Relaxed crystal structures

Zr2Ru6B (Fm-3m), relaxed in r2SCAN:
{"group": "Fm-3m", "cell": {"a": 8.024}, "sites": [["Zr", "8c", 0.25, 0.25, 0.25], ["Ru", "24e", 0.2615, 0, 0], ["B", "4a", 0, 0, 0]]}

LuZrRu6B (F-43m), relaxed in r2SCAN:
{"group": "F-43m", "cell": {"a": 8.064}, "sites": [["Zr", "4c", 0.25, 0.25, 0.25], ["Lu", "4d", 0.75, 0.75, 0.75], ["Ru", "24f", 0.2626, 0, 0], ["B", "4a", 0, 0, 0]]}

MgZrRu6B (F-43m), relaxed in r2SCAN:
{"group": "F-43m", "cell": {"a": 7.982}, "sites": [["Zr", "4c", 0.25, 0.25, 0.25], ["Mg", "4d", 0.75, 0.75, 0.75], ["Ru", "24f", 0.2642, 0, 0], ["B", "4a", 0, 0, 0]]}

LuHfRu6B (F-43m), relaxed in r2SCAN:
{"group": "F-43m", "cell": {"a": 8.051}, "sites": [["Hf", "4c", 0.25, 0.25, 0.25], ["Lu", "4d", 0.75, 0.75, 0.75], ["Ru", "24f", 0.2623, 0, 0], ["B", "4a", 0, 0, 0]]}

Hf2Ru6B (Fm-3m), relaxed in r2SCAN:
{"group": "Fm-3m", "cell": {"a": 8}, "sites": [["Hf", "8c", 0.25, 0.25, 0.25], ["Ru", "24e", 0.2612, 0, 0], ["B", "4a", 0, 0, 0]]}

Zr2ReRu5B (I4mm), relaxed in r2SCAN:
{"group": "I4mm", "cell": {"a": 5.77, "c": 7.869}, "sites": [["Zr", "4b", 0, 0.5, 0.25], ["Re", "2a", 0, 0, 0.2857], ["Ru", "2a", 0, 0, 0.7381], ["Ru", "8c", 0.2567, 0.2567, 0.0028], ["B", "2a", 0, 0, 0.0012]]}

LuTaRu6B (F-43m), relaxed in r2SCAN:
{"group": "F-43m", "cell": {"a": 7.992}, "sites": [["Ta", "4c", 0.25, 0.25, 0.25], ["Lu", "4d", 0.75, 0.75, 0.75], ["Ru", "24f", 0.2616, 0, 0], ["B", "4a", 0, 0, 0]]}
